Relaxed structures: Sr2TlAsI2

One point defect at a time was put into strained Sr2TlAsI2: As vacancy; As-on-Tl antisite. The perfect cell has 24 atoms. Its lattice was held, and the atoms relaxed.

Sr2TlAsI2 (P-6m2), under +0.75% of biaxial strain in the (0001) plane (on the ordered crystal's own axes), relaxed in PBE (GPAW):
{"group": "P-6m2", "cell": {"a": 4.601, "c": 12.916}, "sites": [["As", "1a", 0, 0, 0], ["I", "2i", "2/3", "1/3", 0.3181], ["Sr", "2h", "1/3", "2/3", 0.1328], ["Tl", "1d", "1/3", "2/3", 0.5]]}

A neutral As vacancy in Sr2TlAsI2 (P-6m2), under +0.75% of biaxial strain in the (0001) plane (on the ordered crystal's own axes), 24-atom cell, spin-polarized, relaxed in PBE (GPAW):
{"group": "P-6m2", "cell": {"a": 9.201, "c": 12.916}, "sites": [["As", "3j", 0.1658, 0.3315, 0], ["I", "2g", 0, 0, 0.3123], ["I", "6n", 0.5001, 0.0003, 0.2996], ["Sr", "2h", "1/3", "2/3", 0.134], ["Sr", "6n", 0.3056, 0.1528, 0.1425], ["Tl", "1d", "1/3", "2/3", 0.5], ["Tl", "3k", 0.415, 0.2075, 0.5]]}

A neutral As-on-Tl antisite in Sr2TlAsI2 (P-6m2), under +0.75% of biaxial strain in the (0001) plane (on the ordered crystal's own axes), 24-atom cell, spin-polarized, relaxed in PBE (GPAW):
{"group": "P-6m2", "cell": {"a": 9.201, "c": 12.916}, "sites": [["As", "1b", 0, 0, 0.5], ["As", "1c", "1/3", "2/3", 0], ["As", "3j", 0.3325, 0.1662, 0], ["I", "2i", "2/3", "1/3", 0.3164], ["I", "6n", 0.1716, 0.3431, 0.3097], ["Sr", "2g", 0, 0, 0.1406], ["Sr", "6n", 0.0027, 0.5014, 0.1374], ["Tl", "3k", 0.0035, 0.5018, 0.5]]}
